Relaxed structures from a DFT study of these cases:
- an O vacancy with added 2 H near the interface of amorphous HfO2 on amorphous InGa3Zn2O8
- an O vacancy near the interface of amorphous HfO2 on amorphous InGa3Zn2O8

They can include metastable forms and reference structures, such as a clean host or a free molecule. Learned potentials proposed many of the starting structures, and made any amorphous part.

A periodic cell (Ga30H2Hf40In10O159Zn20, charge +1, net moment 1 μB), relaxed in r2SCAN:
261
Lattice="11 0 0 0 11 0 0 0 25.96" pbc="T T T"
Ga 0.861 4.859 0.186
O 0.622 1.334 0.355
Ga 1.816 9.353 0.536
O 4.288 10.986 0.65
O 4.516 5.744 0.714
O 0.567 8.024 0.788
O 10.263 5.833 0.944
O 3.456 8.457 0.903
Zn 4.761 1.89 0.968
In 9.731 2.433 1.073
O 7.682 9.967 1.325
Zn 7.269 0.854 1.719
O 1.827 5.502 1.679
O 7.176 5.865 1.695
Zn 7.079 7.968 1.783
In 9.774 9.826 1.824
O 1.02 10.357 1.914
Ga 1.393 1.285 2.111
O 6.21 2.609 2.126
Zn 5.71 4.571 2.065
Ga 4.501 9.763 2.083
O 3.147 2.018 2.158
Ga 0.5 6.771 2.263
O 9.046 7.788 2.309
O 0.581 3.023 2.369
O 9.326 0.866 2.468
O 8.887 3.714 2.528
Ga 8.893 5.596 2.504
In 3.462 6.763 2.451
Zn 2.622 3.833 2.68
O 5.229 8.065 2.855
O 5.765 0.041 2.993
O 1.695 7.851 3.157
O 4.238 4.884 3.354
O 3.327 10.157 3.451
Zn 7.554 2.856 3.6
O 10.579 5.787 3.553
Zn 4.05 0.997 3.671
Ga 1.49 9.657 3.716
Ga 0.161 4.058 3.876
O 1.163 0.741 4.05
O 10.313 9.633 3.979
O 8.155 6.042 4.258
In 10.079 0.786 4.497
In 9.081 7.923 4.469
Ga 6.742 10.612 4.471
O 1.895 4.254 4.551
Ga 5.466 7.844 4.705
O 7.115 8.847 4.676
O 8.02 0.928 4.949
O 3.465 6.879 4.852
O 10.219 2.949 5.009
O 6.613 3.522 5.084
Ga 3.47 5.029 5.139
O 3.694 1.914 5.26
Ga 7.212 5.163 5.52
O 1.644 9.342 5.592
O 5.867 6.381 5.706
O 5.883 0.171 6.005
In 1.922 1.166 6
Zn 5.075 2.852 6.136
Ga 2.774 8.024 6.092
O 4.59 8.649 6.346
O 9.803 7.841 6.416
O 10.81 0.29 6.563
Zn 0.02 9.294 6.666
Ga 7.449 1.059 6.768
Ga 10.456 3.356 6.779
O 4.063 4.465 6.809
Ga 4.754 10.323 7.144
O 1.073 2.611 7.266
O 10.515 5.104 7.269
O 7.92 5.178 7.251
Zn 5.696 7.18 7.418
O 3.049 10.978 7.419
O 6.311 2.283 7.558
O 9.101 2.289 7.574
Ga 9.113 6.6 7.592
O 2.068 7.417 7.687
O 8.311 10.722 7.811
Zn 0.949 5.876 8.135
O 7.462 7.671 8.121
Ga 9.919 0.607 8.201
In 7.696 3.596 8.634
Ga 4.182 4.58 8.717
O 0.395 9.758 8.671
O 5.777 10.339 8.669
O 4.579 6.579 8.874
Ga 7.466 9.369 8.853
Ga 2.199 10.262 8.895
Zn 1.756 2.507 8.979
Zn 5.452 1.549 9.178
O 3.723 2.791 9.155
O 10.213 6.872 9.182
Ga 2.901 7.333 9.414
O 2.367 5.397 9.487
O 5.937 4.448 9.563
O 3.487 9.124 9.565
O 1.967 0.692 9.989
O 9.889 0.917 10.044
O 7.2 2.03 10.046
Ga 10.753 8.623 10.024
In 6.34 6.485 10.215
O 8.952 9.193 10.193
O 8.868 4.186 10.464
O 6.465 8.751 10.502
O 1.4 7.789 10.599
Ga 4.898 9.867 10.623
O 1.029 3.04 10.688
Ga 9.613 5.866 10.67
O 4.884 0.696 10.803
Ga 8.302 0.958 11.023
Zn 0.481 0.417 11.134
In 3.312 1.93 11.22
Ga 1.793 4.679 11.18
Zn 7.13 3.479 11.461
H 8.963 6.931 11.603
O 3.439 3.986 11.69
O 0.109 5.331 11.661
Ga 7.901 8.944 11.733
O 4.977 6.654 11.815
O 0.138 9.566 11.889
In 10.226 3.145 12.033
O 7.667 10.704 12.241
O 4.558 9.386 12.369
O 8.271 2.134 12.501
Ga 4.595 5.06 12.542
Ga 1.322 8.078 12.476
H 9.99 7.376 12.676
O 10.9 1.258 12.783
O 2.752 0.908 12.935
O 6.165 4.16 12.887
O 2.196 6.392 12.946
Zn 5.652 7.989 13.128
O 7.627 7.871 13.172
O 1.245 3.644 13.348
O 10.679 7.431 13.364
Zn 10.374 10.403 13.481
O 9.693 4.305 13.74
Zn 3.531 10.236 13.653
Hf 0.402 5.451 13.861
Hf 7.355 0.869 14.098
Hf 1.459 1.843 14.13
O 2.12 8.679 14.113
O 4.353 5.258 14.421
O 5.653 2.081 14.677
Zn 8.453 6.859 14.674
O 8.901 10.722 14.702
Hf 3.219 6.948 14.77
O 4.969 7.976 14.941
Hf 5.884 4.081 14.977
O 0.561 10.951 15.088
O 8.344 2.178 15.342
O 6.105 10.663 15.261
O 7.49 5.179 15.391
O 1.728 5.631 15.42
O 2.87 2.372 15.528
O 3.337 10.584 15.548
O 0.082 2.415 15.613
O 10.16 5.939 15.565
Hf 9.323 4.004 15.804
Hf 9.864 0.886 16.103
Hf 4.571 1.058 16.114
O 7.891 7.91 16.177
Hf 1.563 9.523 16.17
Hf 6.139 8.93 16.461
O 2.683 7.721 16.622
O 10.998 8.157 16.686
O 5.544 4.01 16.963
O 0.011 4.185 17.125
Hf 0.721 6.28 17.099
Hf 1.815 3.074 17.165
O 5.448 7.227 17.539
O 10.155 10.433 17.485
O 5.929 1.248 17.596
O 8.466 4.362 17.606
Hf 9.143 8.548 17.722
Hf 6.861 5.704 17.801
O 9.473 1.893 17.871
O 3.512 1.993 17.906
O 7.514 9.783 17.867
O 2.178 10.145 17.894
O 2.233 4.881 18.044
O 4.955 9.748 17.98
O 1.028 1.788 18.468
Hf 3.67 8.131 18.466
O 8.243 6.918 18.676
Hf 5.301 2.915 18.773
Hf 10.023 3.705 18.912
O 10.747 5.832 18.899
O 1.643 7.564 18.984
Hf 10.065 0.465 19.244
Hf 6.404 10.993 19.228
Hf 2.679 0.56 19.318
O 6.056 4.862 19.381
O 10.132 8.51 19.527
O 3.826 6.532 19.712
O 6.922 2.155 19.773
Hf 1.77 5.671 19.936
O 4.632 0.972 19.985
O 3.231 9.479 20.104
O 8.361 10.856 20.123
O 8.794 4.587 20.209
O 0.772 10.854 20.169
O 0.707 3.935 20.286
O 9.846 2.137 20.448
O 4.23 3.483 20.424
Hf 9.46 6.553 20.437
Hf 0.96 8.831 20.53
O 6.143 9.791 20.939
O 2.357 1.686 21.1
Hf 4.735 5.362 21.191
Hf 7.621 3.281 21.297
O 0.404 6.839 21.263
O 8.057 7.729 21.309
Hf 0.542 2.336 21.538
O 2.642 5.602 21.752
Hf 8.107 9.668 21.814
Hf 4.364 9.077 21.868
O 10.282 9.517 21.925
Hf 4.212 2.046 21.992
O 6.637 4.925 21.963
O 5.306 7.215 22.021
O 2.281 8.464 22.155
O 9.14 5.722 22.427
O 6.232 2.16 22.486
O 4.207 10.995 22.507
O 8.706 2.842 22.942
O 4.244 4 22.895
Hf 7.246 6.699 22.933
O 0.468 3.518 23.12
Hf 1.624 6.785 23.085
O 0.435 0.961 23.211
O 7.235 8.719 23.499
O 8.678 10.79 23.497
Hf 10.67 10.178 23.749
Hf 9.634 4.429 23.89
O 0.297 8.217 23.95
O 3.162 1.741 24.01
O 4.29 8.948 24.006
Hf 7.104 2.204 24.401
O 5.801 5.977 24.449
O 3.106 6.383 24.395
O 0.311 5.81 24.514
Hf 3.916 10.885 24.548
O 6.063 0.321 24.666
Hf 1.262 2.208 24.655
O 8.502 6.519 24.701
Hf 4.139 4.496 24.789
O 1.915 10.293 24.935
O 8.023 3.92 25.077
Hf 7.495 9.982 25.158
Hf 4.643 7.471 25.345
O 5.417 3.007 25.388
Hf 10.182 7.375 25.399
O 10.667 3.508 25.515
O 2.326 3.841 25.468
O 9.603 9.426 25.518
Zn 7.188 5.486 25.799
O 8.197 1.265 25.877
O 6.302 8.39 25.956

A periodic cell (Ga30H2Hf40In10O159Zn20), relaxed in r2SCAN:
261
Lattice="11 0 0 0 11 0 0 0 25.96" pbc="T T T"
O 6.293 8.381 0.007
Ga 0.865 4.838 0.203
O 0.64 1.337 0.379
Ga 1.818 9.356 0.556
O 4.519 5.733 0.727
O 4.285 10.983 0.656
O 0.53 8.058 0.814
O 10.275 5.829 0.949
O 3.455 8.451 0.913
Zn 4.771 1.884 0.988
In 9.737 2.439 1.092
O 7.698 9.962 1.318
Zn 7.286 0.853 1.713
O 1.838 5.515 1.679
O 7.182 5.867 1.708
Zn 7.084 7.973 1.799
In 9.794 9.813 1.825
O 1.046 10.37 1.934
Ga 1.409 1.299 2.134
O 6.223 2.618 2.131
Zn 5.719 4.574 2.093
Ga 4.508 9.771 2.095
O 3.165 2.032 2.179
Ga 0.508 6.779 2.267
O 9.045 7.787 2.333
O 0.597 3.045 2.374
O 9.354 0.859 2.459
O 8.884 3.719 2.543
Ga 8.893 5.604 2.536
In 3.469 6.773 2.478
Zn 2.651 3.846 2.708
O 5.237 8.078 2.87
O 5.773 0.055 2.983
O 1.702 7.863 3.158
O 4.252 4.912 3.382
O 3.344 10.167 3.469
Zn 7.556 2.847 3.627
O 10.589 5.799 3.556
Zn 4.052 1.006 3.709
Ga 1.504 9.669 3.737
Ga 0.186 4.078 3.885
O 10.325 9.653 3.979
O 1.184 0.767 4.063
O 8.169 6.059 4.288
In 10.097 0.81 4.501
In 9.091 7.948 4.494
Ga 6.753 10.642 4.466
O 1.915 4.29 4.56
Ga 5.47 7.874 4.732
O 7.124 8.88 4.676
O 8.011 1.009 4.878
O 3.468 6.917 4.871
O 10.248 2.984 5.024
O 6.604 3.556 5.094
Ga 3.477 5.073 5.18
O 3.684 1.957 5.275
Ga 7.217 5.188 5.553
O 1.665 9.36 5.606
O 5.873 6.41 5.726
O 5.891 0.226 5.985
In 1.923 1.201 6.044
Ga 2.782 8.041 6.141
Zn 5.048 2.917 6.165
O 9.84 7.876 6.422
O 4.605 8.679 6.359
O 10.835 0.334 6.546
Ga 7.464 1.171 6.711
Zn 0.055 9.329 6.702
Ga 10.475 3.432 6.792
O 4.072 4.532 6.855
Ga 4.785 10.358 7.138
O 1.063 2.644 7.305
O 7.934 5.201 7.277
O 10.547 5.168 7.313
O 3.093 0.022 7.439
O 9.097 2.348 7.528
Zn 5.696 7.187 7.458
O 6.308 2.34 7.553
Ga 9.125 6.644 7.607
O 2.099 7.422 7.729
O 8.327 10.807 7.67
O 7.482 7.73 8.036
Ga 9.921 0.668 8.179
Zn 0.898 5.939 8.344
O 0.477 9.816 8.649
In 7.722 3.606 8.668
Ga 7.52 9.434 8.743
O 5.819 10.332 8.658
Ga 4.219 4.649 8.8
Ga 2.257 10.335 8.945
Zn 1.733 2.678 9.031
O 4.651 6.604 8.96
O 3.729 2.857 9.14
Zn 5.461 1.589 9.156
O 10.156 6.936 9.23
Ga 2.935 7.381 9.457
O 5.973 4.449 9.64
O 2.377 5.493 9.613
O 3.532 9.167 9.599
O 9.012 9.497 9.929
O 1.972 0.799 9.989
O 9.962 1.078 10.006
O 7.221 1.969 10.02
Ga 10.744 8.686 9.976
In 6.569 6.48 10.263
O 8.851 4.106 10.484
O 6.597 8.752 10.51
O 1.378 7.869 10.591
Ga 5.018 9.877 10.598
O 4.883 0.714 10.749
O 1.053 3.221 10.731
Ga 9.257 5.992 10.716
Ga 8.368 0.936 10.982
Zn 0.499 0.484 11.137
In 3.351 1.996 11.187
Ga 1.781 4.855 11.386
Zn 7.121 3.429 11.463
H 9.285 7.721 11.644
Ga 8.168 8.919 11.581
O 3.484 4.026 11.682
O 10.832 5.434 11.695
O 5.14 6.646 11.839
O 0.103 9.646 11.838
In 10.213 3.213 11.958
O 7.88 10.654 12.22
O 4.66 9.478 12.358
O 8.257 2.099 12.501
Ga 4.704 5.039 12.496
Ga 1.151 8.08 12.469
O 10.939 1.349 12.806
O 2.086 6.33 12.792
O 2.792 0.963 12.912
O 6.201 4.088 12.959
Zn 5.601 8.018 13.121
O 1.271 3.767 13.31
O 7.597 8.245 13.379
Zn 10.362 10.457 13.432
O 10.703 7.5 13.573
Zn 3.494 10.251 13.575
O 9.691 4.194 13.824
Hf 0.232 5.53 13.845
H 7.602 9.066 13.9
O 2.192 8.648 13.997
Hf 7.422 0.902 14.077
Hf 1.538 1.99 14.062
O 4.282 5.247 14.351
O 5.723 2.033 14.715
Hf 3.169 6.923 14.691
Zn 9.146 7.51 14.708
O 8.888 10.667 14.71
O 4.938 7.925 14.94
Hf 5.726 4.035 15.03
O 0.499 10.765 15.044
O 6.14 10.598 15.235
O 8.465 2.131 15.342
O 1.649 5.681 15.351
O 3.017 2.445 15.481
O 3.315 10.573 15.497
O 7.319 5.067 15.589
O 10.069 5.941 15.641
O 0.392 2.178 15.741
Hf 9.133 4.086 15.813
Hf 9.935 0.826 16.098
Hf 4.586 0.992 16.105
O 7.963 7.996 16.096
Hf 1.591 9.465 16.116
Hf 6.124 8.88 16.439
O 2.702 7.674 16.585
O 10.978 8.118 16.691
O 5.395 3.933 17.021
O 10.954 4.114 17.049
Hf 1.816 2.987 17.138
Hf 0.692 6.217 17.08
O 5.471 7.172 17.538
O 10.063 10.384 17.507
O 5.934 1.188 17.606
O 8.422 4.257 17.717
Hf 6.825 5.599 17.805
Hf 9.114 8.503 17.764
O 9.52 1.836 17.869
O 3.484 1.868 17.876
O 4.895 9.708 17.909
O 7.444 9.666 17.94
O 2.116 10.123 17.86
O 2.18 4.823 18.005
Hf 3.671 8.06 18.435
O 1.031 1.784 18.556
O 8.225 6.836 18.647
Hf 5.259 2.828 18.799
Hf 10.049 3.647 18.895
O 10.743 5.76 18.897
O 1.644 7.505 18.966
Hf 6.398 10.944 19.236
Hf 10.064 0.43 19.252
Hf 2.655 0.496 19.311
O 6.059 4.751 19.421
O 10.128 8.428 19.544
O 3.829 6.446 19.675
O 6.905 2.082 19.788
Hf 1.773 5.613 19.92
O 4.61 0.925 19.983
O 3.232 9.41 20.078
O 8.357 10.806 20.121
O 0.763 10.777 20.166
O 0.718 3.899 20.318
O 8.838 4.523 20.252
O 4.169 3.434 20.428
Hf 9.456 6.493 20.439
O 9.841 2.088 20.462
Hf 0.962 8.764 20.514
O 6.129 9.746 20.939
O 2.343 1.605 21.127
Hf 4.732 5.311 21.187
Hf 7.608 3.244 21.282
O 0.405 6.783 21.26
O 8.042 7.68 21.298
Hf 0.541 2.296 21.538
O 2.649 5.579 21.745
Hf 8.101 9.621 21.809
Hf 4.355 9.037 21.865
O 10.266 9.465 21.927
Hf 4.193 2.005 22.002
O 6.635 4.891 21.976
O 5.288 7.174 22.009
O 2.276 8.428 22.147
O 6.216 2.13 22.491
O 9.139 5.715 22.455
O 4.205 10.955 22.512
O 8.693 2.816 22.937
O 4.238 3.969 22.901
Hf 7.237 6.667 22.94
O 0.466 3.482 23.126
Hf 1.625 6.748 23.082
O 0.421 0.931 23.23
O 7.212 8.692 23.491
O 8.667 10.756 23.484
Hf 10.659 10.144 23.74
Hf 9.641 4.39 23.88
O 3.162 1.71 24.011
O 0.317 8.192 23.957
O 4.282 8.917 24.011
Hf 7.098 2.192 24.399
O 3.105 6.359 24.399
O 0.312 5.783 24.516
O 5.798 5.959 24.459
Hf 3.919 10.855 24.555
O 6.066 0.299 24.673
Hf 1.264 2.179 24.664
O 8.486 6.544 24.721
Hf 4.141 4.477 24.793
O 1.921 10.282 24.947
O 8.016 3.922 25.059
Hf 7.495 9.954 25.152
O 5.416 2.989 25.391
Hf 4.638 7.45 25.362
Hf 10.189 7.35 25.398
O 10.666 3.493 25.522
O 2.327 3.82 25.472
O 9.598 9.407 25.501
Zn 7.197 5.481 25.814
O 8.203 1.271 25.875

A periodic cell (Ga30H2Hf40In10O159Zn20, charge +1, net moment 1 μB), relaxed in r2SCAN:
261
Lattice="11 0 0 0 11 0 0 0 25.96" pbc="T T T"
Ga 0.879 4.832 0.207
O 0.609 1.291 0.327
Ga 1.829 9.317 0.543
O 4.307 10.976 0.635
O 4.518 5.722 0.71
O 0.636 7.944 0.749
O 10.272 5.806 0.941
O 3.482 8.45 0.897
Zn 4.768 1.88 0.979
In 9.692 2.448 1.055
O 7.686 9.956 1.327
Zn 7.269 0.849 1.727
O 1.833 5.491 1.694
O 7.174 5.866 1.684
Zn 7.094 7.963 1.778
In 9.775 9.837 1.825
O 1.008 10.333 1.896
Ga 1.373 1.282 2.083
O 3.133 2.01 2.128
O 6.224 2.615 2.12
Zn 5.717 4.568 2.098
Ga 4.512 9.769 2.08
O 0.556 3.024 2.32
Ga 0.498 6.765 2.27
O 9.077 7.79 2.287
O 9.317 0.879 2.447
O 8.888 3.725 2.549
Ga 8.886 5.609 2.505
In 3.457 6.77 2.456
Zn 2.619 3.816 2.666
O 5.239 8.074 2.839
O 5.754 0.059 2.984
O 1.684 7.868 3.146
O 4.217 4.892 3.347
O 3.322 10.166 3.435
Zn 7.555 2.843 3.63
O 10.566 5.796 3.557
Zn 4.025 1.007 3.67
Ga 1.485 9.68 3.707
Ga 0.118 4.048 3.829
O 1.158 0.772 4.013
O 10.291 9.662 3.977
O 8.118 6.101 4.222
In 10.068 0.814 4.48
O 1.851 4.213 4.521
In 9.059 7.964 4.465
Ga 6.731 10.674 4.476
Ga 5.461 7.91 4.69
O 7.108 8.911 4.678
O 3.434 6.888 4.833
O 7.993 1.025 4.91
O 10.189 2.979 5.007
O 6.559 3.593 5.055
Ga 3.393 5.042 5.104
O 3.686 1.996 5.217
Ga 7.172 5.228 5.484
O 1.608 9.363 5.569
O 5.877 6.485 5.734
O 5.887 0.241 6.014
In 1.893 1.318 5.97
Zn 5.043 2.936 6.135
Ga 2.73 8.041 6.056
O 4.534 8.725 6.276
O 10.798 0.365 6.52
O 9.704 7.935 6.451
Zn 10.99 9.355 6.63
Ga 7.462 1.155 6.753
Ga 10.386 3.425 6.772
O 3.985 4.547 6.777
Ga 4.722 10.389 7.109
O 7.967 5.195 7.16
O 1.006 2.696 7.293
O 10.511 5.171 7.288
O 3.04 0.098 7.368
Zn 5.582 7.302 7.407
O 6.285 2.34 7.554
O 9.045 2.355 7.589
Ga 9.14 6.6 7.588
O 1.998 7.465 7.653
O 8.297 10.793 7.786
Ga 9.937 0.655 8.183
Zn 0.925 5.91 8.2
O 7.425 7.554 8.268
In 7.604 3.737 8.604
O 0.359 9.882 8.634
O 5.761 10.122 8.608
Ga 4.054 4.711 8.667
Ga 7.491 9.366 8.765
Ga 2.162 10.432 8.84
O 4.51 6.783 8.915
Zn 1.652 2.66 9.019
O 3.654 2.898 9.085
Zn 5.427 1.798 9.18
O 10.179 6.967 9.214
O 5.806 4.627 9.305
Ga 2.814 7.476 9.373
O 2.345 5.5 9.521
O 3.373 9.253 9.544
O 1.908 0.818 9.98
O 9.932 1.082 10.032
In 6.398 6.509 10.032
Ga 10.727 8.722 9.969
O 8.938 9.405 10.075
O 7.177 2.352 10.154
O 8.192 4.999 10.414
O 6.499 8.675 10.528
Ga 4.918 9.881 10.477
O 4.848 0.715 10.596
O 1.33 7.833 10.584
O 1.208 3.173 10.828
Ga 9.592 6.134 10.823
Ga 8.304 1.146 10.916
In 3.343 2.067 11.107
Zn 0.477 0.436 11.152
Ga 1.896 4.91 11.326
O 3.583 4.12 11.627
H 8.935 7.308 11.628
Ga 7.922 9.185 11.616
Zn 7.412 3.707 11.738
O 10.96 5.255 11.672
O 0.041 9.594 11.814
O 5.703 6.402 11.972
O 7.513 10.941 12.091
In 10.544 3.043 12.249
O 4.531 9.329 12.221
O 8.573 2.209 12.451
Ga 4.901 4.902 12.549
Ga 1.197 8.088 12.46
O 2.119 6.33 12.761
O 3.14 1.119 12.909
O 0.281 1.174 12.979
Zn 5.672 8.018 13.038
O 6.126 3.655 13.142
O 7.669 8.435 13.289
Zn 10.386 10.427 13.433
O 1.274 3.685 13.482
O 10.747 7.451 13.499
Zn 3.527 10.279 13.469
O 9.638 4.281 13.774
Hf 0.26 5.499 13.877
H 7.777 9.162 13.931
Hf 7.381 1.029 14.033
O 2.237 8.676 13.967
Hf 1.931 1.956 14.223
O 4.284 5.26 14.286
Hf 3.174 6.911 14.634
O 8.796 10.767 14.555
O 4.974 7.875 14.843
O 5.733 1.865 15.009
Zn 9.704 7.827 15.049
Hf 5.307 3.808 15.243
O 0.162 10.319 15.182
O 6.175 10.465 15.166
O 8.559 2.178 15.291
O 1.669 5.71 15.33
O 2.989 10.954 15.292
O 3.218 2.899 15.527
O 7.037 4.931 15.649
Hf 8.901 4.195 15.714
O 10.09 5.903 15.66
O 0.732 1.776 15.864
Hf 9.947 0.793 16.068
O 8.113 8.096 16.054
Hf 1.654 9.46 16.116
Hf 4.737 0.538 16.295
Hf 6.174 8.705 16.32
O 2.707 7.663 16.549
O 10.959 8.071 16.732
O 0.025 3.997 16.961
Hf 0.694 6.15 17.084
Hf 1.888 2.958 17.214
O 5.3 3.937 17.233
O 4.649 9.69 17.298
O 5.497 7.133 17.534
O 9.832 10.384 17.539
O 6.025 1.079 17.741
O 8.447 4.263 17.682
O 9.606 1.831 17.832
O 3.52 1.727 17.87
Hf 6.777 5.493 17.877
Hf 8.995 8.506 17.893
O 2.055 10.166 17.859
O 2.195 4.821 18.011
O 7.222 9.506 18.088
Hf 3.684 8 18.404
O 1.068 1.782 18.684
O 8.179 6.779 18.674
Hf 10.097 3.621 18.836
Hf 5.274 2.736 18.899
O 10.753 5.722 18.863
O 1.692 7.5 18.985
Hf 10.199 0.459 19.225
Hf 2.707 0.459 19.362
Hf 6.582 10.996 19.423
O 6.138 4.643 19.547
O 3.876 6.378 19.641
O 10.126 8.358 19.576
O 7.001 2.056 19.844
Hf 1.812 5.602 19.933
O 4.688 0.909 20.038
O 3.517 9.395 19.951
O 8.509 10.768 20.148
O 8.871 4.473 20.205
O 0.84 10.698 20.174
O 0.746 3.909 20.308
Hf 9.466 6.42 20.444
O 9.887 2.072 20.453
O 4.149 3.406 20.452
Hf 0.906 8.709 20.547
O 2.375 1.573 21.145
O 6.252 9.788 21.061
Hf 4.757 5.283 21.223
Hf 7.649 3.278 21.313
O 0.417 6.725 21.268
O 8.102 7.653 21.318
Hf 0.578 2.313 21.531
O 2.688 5.577 21.748
Hf 4.424 9.021 21.853
Hf 8.221 9.587 21.87
O 6.646 4.876 22.044
O 5.341 7.165 21.989
O 10.358 9.429 21.965
Hf 4.205 1.992 22.055
O 2.335 8.402 22.057
O 9.148 5.64 22.415
O 6.228 2.126 22.489
O 4.2 10.932 22.506
O 4.249 3.965 22.919
Hf 7.284 6.647 22.95
O 8.699 2.816 22.969
O 0.479 3.485 23.122
Hf 1.664 6.74 23.091
O 0.468 0.93 23.212
O 7.333 8.657 23.532
O 8.761 10.741 23.514
Hf 10.756 10.143 23.792
Hf 9.648 4.392 23.92
O 3.186 1.691 24.026
O 0.366 8.173 23.957
O 4.314 8.889 23.99
Hf 7.102 2.169 24.401
O 3.14 6.354 24.389
O 0.344 5.769 24.508
O 5.834 5.952 24.464
Hf 3.934 10.824 24.547
O 6.08 0.269 24.629
Hf 1.275 2.185 24.655
O 8.557 6.413 24.692
Hf 4.157 4.475 24.818
O 1.92 10.241 24.923
O 8.07 3.84 25.153
Hf 7.537 9.974 25.169
O 5.433 2.977 25.383
Hf 10.218 7.337 25.399
Hf 4.678 7.443 25.364
O 10.698 3.481 25.519
O 2.347 3.813 25.48
O 9.655 9.386 25.534
Zn 7.213 5.424 25.807
O 8.193 1.197 25.858
O 6.329 8.38 25.943
